Relaxed structures from a DFT study of Mo(NH2)F3 adsorbed on Mo/N-terminated β-Mo2N(001)

They can include metastable forms and reference structures, such as a clean host or a free molecule. Learned potentials proposed many of the starting structures, and made any amorphous part.

A slab (F3H2Mo73N37, net moment 0.9 μB), relaxed in rev-vdW-DF2 with the first 72 atoms held:
115
Lattice="12.0037 0 0 -3.0009 9.0027 0 0 0 27.5" pbc="T T F"
Mo 1.511 1.5 6
Mo 7.512 1.5 6
Mo -1.49 4.501 6
Mo 4.511 4.501 6
Mo 1.51 7.502 6
Mo 7.512 7.502 6
N 0.01 0 6.094
N 6.012 0 6.094
N 3.011 3.001 6.094
N 9.013 3.001 6.094
N 0.01 6.002 6.094
N 6.012 6.002 6.094
Mo 4.511 1.5 6.189
Mo 10.513 1.5 6.189
Mo 1.511 4.501 6.189
Mo 7.512 4.501 6.189
Mo -1.49 7.502 6.189
Mo 4.511 7.502 6.189
Mo 3.011 0 7.997
Mo 9.013 0 7.997
Mo 0.01 3.001 7.997
Mo 6.012 3.001 7.997
Mo 3.011 6.002 7.997
Mo 9.013 6.002 7.997
N 1.511 1.5 8.091
N 7.512 1.5 8.091
N -1.49 4.501 8.091
N 4.511 4.501 8.091
N 1.51 7.502 8.091
N 7.512 7.502 8.091
Mo 0.01 0 8.185
Mo 6.012 0 8.185
Mo 3.011 3.001 8.185
Mo 9.013 3.001 8.185
Mo 0.01 6.002 8.185
Mo 6.012 6.002 8.185
Mo 4.511 1.5 9.993
Mo 10.513 1.5 9.993
Mo 1.511 4.501 9.993
Mo 7.512 4.501 9.993
Mo -1.49 7.502 9.993
Mo 4.511 7.502 9.993
N 3.011 0 10.088
N 9.013 0 10.088
N 0.01 3.001 10.088
N 6.012 3.001 10.088
N 3.011 6.002 10.088
N 9.013 6.002 10.088
Mo 1.511 1.5 10.182
Mo 7.512 1.5 10.182
Mo -1.49 4.501 10.182
Mo 4.511 4.501 10.182
Mo 1.51 7.502 10.182
Mo 7.512 7.502 10.182
Mo 0.01 0 11.99
Mo 6.012 0 11.99
Mo 3.011 3.001 11.99
Mo 9.013 3.001 11.99
Mo 0.01 6.002 11.99
Mo 6.012 6.002 11.99
N 4.511 1.5 12.084
N 10.513 1.5 12.084
N 1.511 4.501 12.084
N 7.512 4.501 12.084
N -1.49 7.502 12.084
N 4.511 7.502 12.084
Mo 3.011 0 12.178
Mo 9.013 0 12.178
Mo 0.01 3.001 12.178
Mo 6.012 3.001 12.178
Mo 3.011 6.002 12.178
Mo 9.013 6.002 12.178
N 0.004 0.004 14.044
N 3.022 2.987 14.049
N 9.003 3.02 14.05
N 0.015 5.998 14.044
Mo 1.497 1.483 14.143
N 6.013 6.007 14.054
Mo 1.498 7.488 14.142
N 3.011 9.001 14.052
Mo 7.502 1.506 14.151
Mo 10.509 1.523 14.248
Mo -1.474 4.518 14.156
Mo 4.519 4.495 14.153
Mo 7.471 4.47 14.248
Mo 7.519 7.525 14.154
Mo 4.543 1.522 14.254
Mo 1.513 4.478 14.252
Mo -1.474 7.518 14.253
Mo 4.515 7.505 14.258
Mo 6.054 0.012 16.045
Mo 0.012 2.996 15.969
Mo 3.017 3.041 16.038
Mo 6.016 3.007 15.974
Mo 8.998 2.955 16.039
Mo 3.017 6.012 15.968
Mo 5.965 5.978 16.047
Mo 6.001 8.998 15.977
Mo -0.063 6.044 16.114
Mo 9.026 6.022 16.084
Mo -2.933 8.943 16.113
Mo 0.004 8.988 16.051
N 1.514 1.547 16.261
N 10.508 4.433 16.279
N 1.567 7.487 16.253
N 7.438 7.514 16.27
N 7.499 1.508 16.353
N 4.511 4.489 16.353
Mo -1.492 7.5 17.965
F -0.071 6.066 18.235
N 9.059 6.058 18.239
F -2.913 8.934 18.235
F -0.048 8.929 18.179
H 9.348 5.166 18.658
H 8.168 6.349 18.658

A slab (F3H2Mo73N37, net moment 0.9 μB), relaxed in rev-vdW-DF2 with the first 72 atoms held:
115
Lattice="12.0037 0 0 -3.0009 9.0027 0 0 0 27.5" pbc="T T F"
Mo 1.511 1.5 6
Mo 7.512 1.5 6
Mo -1.49 4.501 6
Mo 4.511 4.501 6
Mo 1.51 7.502 6
Mo 7.512 7.502 6
N 0.01 0 6.094
N 6.012 0 6.094
N 3.011 3.001 6.094
N 9.013 3.001 6.094
N 0.01 6.002 6.094
N 6.012 6.002 6.094
Mo 4.511 1.5 6.189
Mo 10.513 1.5 6.189
Mo 1.511 4.501 6.189
Mo 7.512 4.501 6.189
Mo -1.49 7.502 6.189
Mo 4.511 7.502 6.189
Mo 3.011 0 7.997
Mo 9.013 0 7.997
Mo 0.01 3.001 7.997
Mo 6.012 3.001 7.997
Mo 3.011 6.002 7.997
Mo 9.013 6.002 7.997
N 1.511 1.5 8.091
N 7.512 1.5 8.091
N -1.49 4.501 8.091
N 4.511 4.501 8.091
N 1.51 7.502 8.091
N 7.512 7.502 8.091
Mo 0.01 0 8.185
Mo 6.012 0 8.185
Mo 3.011 3.001 8.185
Mo 9.013 3.001 8.185
Mo 0.01 6.002 8.185
Mo 6.012 6.002 8.185
Mo 4.511 1.5 9.993
Mo 10.513 1.5 9.993
Mo 1.511 4.501 9.993
Mo 7.512 4.501 9.993
Mo -1.49 7.502 9.993
Mo 4.511 7.502 9.993
N 3.011 0 10.088
N 9.013 0 10.088
N 0.01 3.001 10.088
N 6.012 3.001 10.088
N 3.011 6.002 10.088
N 9.013 6.002 10.088
Mo 1.511 1.5 10.182
Mo 7.512 1.5 10.182
Mo -1.49 4.501 10.182
Mo 4.511 4.501 10.182
Mo 1.51 7.502 10.182
Mo 7.512 7.502 10.182
Mo 0.01 0 11.99
Mo 6.012 0 11.99
Mo 3.011 3.001 11.99
Mo 9.013 3.001 11.99
Mo 0.01 6.002 11.99
Mo 6.012 6.002 11.99
N 4.511 1.5 12.084
N 10.513 1.5 12.084
N 1.511 4.501 12.084
N 7.512 4.501 12.084
N -1.49 7.502 12.084
N 4.511 7.502 12.084
Mo 3.011 0 12.178
Mo 9.013 0 12.178
Mo 0.01 3.001 12.178
Mo 6.012 3.001 12.178
Mo 3.011 6.002 12.178
Mo 9.013 6.002 12.178
N 3.005 3.008 14.039
N 3.013 9.001 14.03
N 0.012 0.003 14.054
N 9.012 2.996 14.055
Mo 4.505 4.478 14.149
N 0 6.018 14.052
N 6.024 5.986 14.05
Mo 1.524 1.515 14.151
Mo 7.492 1.481 14.156
Mo -1.497 4.505 14.155
Mo 7.549 4.527 14.25
Mo 1.524 7.529 14.158
Mo 4.516 7.484 14.249
Mo 7.525 7.492 14.153
Mo 4.511 1.502 14.257
Mo 10.513 1.502 14.259
Mo 1.506 4.521 14.251
Mo -1.525 7.475 14.251
Mo 9.03 0.004 15.969
Mo 0.001 2.995 15.972
Mo 9.049 3.016 16.049
Mo 0 5.964 16.042
Mo 3.015 5.997 15.961
Mo 6.016 6.044 16.04
Mo 9.015 6.001 15.974
Mo 8.972 8.989 16.047
Mo 3.033 0.03 16.065
Mo 5.958 0.043 16.147
Mo 3.048 2.97 16.111
Mo 5.989 2.971 16.065
N 1.448 1.508 16.263
N 7.582 1.486 16.269
N 4.519 4.552 16.268
N 1.508 7.44 16.277
N -1.496 4.509 16.353
N 7.521 7.49 16.353
Mo 4.517 1.495 17.971
F 3.087 0.083 18.206
F 3.081 2.944 18.222
F 5.94 2.912 18.208
N 5.967 0.034 18.288
H 6.844 0.338 18.725
H 2.659 8.163 18.73

A slab (F3H2Mo73N37, net moment 0.9 μB), relaxed in rev-vdW-DF2 with the first 72 atoms held:
115
Lattice="12.0037 0 0 -3.0009 9.0027 0 0 0 27.5" pbc="T T F"
Mo 1.511 1.5 6
Mo 7.512 1.5 6
Mo -1.49 4.501 6
Mo 4.511 4.501 6
Mo 1.51 7.502 6
Mo 7.512 7.502 6
N 0.01 0 6.094
N 6.012 0 6.094
N 3.011 3.001 6.094
N 9.013 3.001 6.094
N 0.01 6.002 6.094
N 6.012 6.002 6.094
Mo 4.511 1.5 6.189
Mo 10.513 1.5 6.189
Mo 1.511 4.501 6.189
Mo 7.512 4.501 6.189
Mo -1.49 7.502 6.189
Mo 4.511 7.502 6.189
Mo 3.011 0 7.997
Mo 9.013 0 7.997
Mo 0.01 3.001 7.997
Mo 6.012 3.001 7.997
Mo 3.011 6.002 7.997
Mo 9.013 6.002 7.997
N 1.511 1.5 8.091
N 7.512 1.5 8.091
N -1.49 4.501 8.091
N 4.511 4.501 8.091
N 1.51 7.502 8.091
N 7.512 7.502 8.091
Mo 0.01 0 8.185
Mo 6.012 0 8.185
Mo 3.011 3.001 8.185
Mo 9.013 3.001 8.185
Mo 0.01 6.002 8.185
Mo 6.012 6.002 8.185
Mo 4.511 1.5 9.993
Mo 10.513 1.5 9.993
Mo 1.511 4.501 9.993
Mo 7.512 4.501 9.993
Mo -1.49 7.502 9.993
Mo 4.511 7.502 9.993
N 3.011 0 10.088
N 9.013 0 10.088
N 0.01 3.001 10.088
N 6.012 3.001 10.088
N 3.011 6.002 10.088
N 9.013 6.002 10.088
Mo 1.511 1.5 10.182
Mo 7.512 1.5 10.182
Mo -1.49 4.501 10.182
Mo 4.511 4.501 10.182
Mo 1.51 7.502 10.182
Mo 7.512 7.502 10.182
Mo 0.01 0 11.99
Mo 6.012 0 11.99
Mo 3.011 3.001 11.99
Mo 9.013 3.001 11.99
Mo 0.01 6.002 11.99
Mo 6.012 6.002 11.99
N 4.511 1.5 12.084
N 10.513 1.5 12.084
N 1.511 4.501 12.084
N 7.512 4.501 12.084
N -1.49 7.502 12.084
N 4.511 7.502 12.084
Mo 3.011 0 12.178
Mo 9.013 0 12.178
Mo 0.01 3.001 12.178
Mo 6.012 3.001 12.178
Mo 3.011 6.002 12.178
Mo 9.013 6.002 12.178
N 9.007 3.005 14.044
N 6.002 6.019 14.049
N -2.986 8.998 14.044
N 6.013 0.005 14.053
Mo 1.497 1.485 14.149
Mo 7.519 1.521 14.148
N 3.012 2.998 14.054
Mo 10.5 4.482 14.148
N 0.021 5.987 14.05
Mo 4.502 4.507 14.151
Mo 7.508 4.524 14.248
Mo 1.519 7.497 14.153
Mo 4.471 7.471 14.248
Mo 7.528 7.517 14.152
Mo 4.514 1.503 14.258
Mo 10.529 1.516 14.254
Mo 1.542 4.523 14.254
Mo -1.487 7.479 14.25
Mo 3.019 0.007 15.969
Mo 3.051 3.012 16.046
Mo 6.002 2.995 15.976
Mo 0.015 6.043 16.039
Mo 3.014 6.005 15.973
Mo 5.995 5.956 16.038
Mo 9.012 5.999 15.969
Mo 2.967 8.979 16.046
Mo 9.027 0.022 16.081
Mo 11.948 0.05 16.113
Mo 9.073 2.949 16.113
Mo 0.006 2.988 16.053
N 1.571 1.487 16.262
N 7.44 1.515 16.263
N -1.485 4.551 16.267
N 7.508 7.437 16.274
N 4.499 4.508 16.353
N 1.512 7.489 16.355
Mo 10.512 1.5 17.964
N 9.056 0.062 18.237
F 11.932 0.064 18.233
F -0.048 2.93 18.181
F 9.089 2.932 18.235
H 8.165 0.359 18.651
H 6.338 8.17 18.655
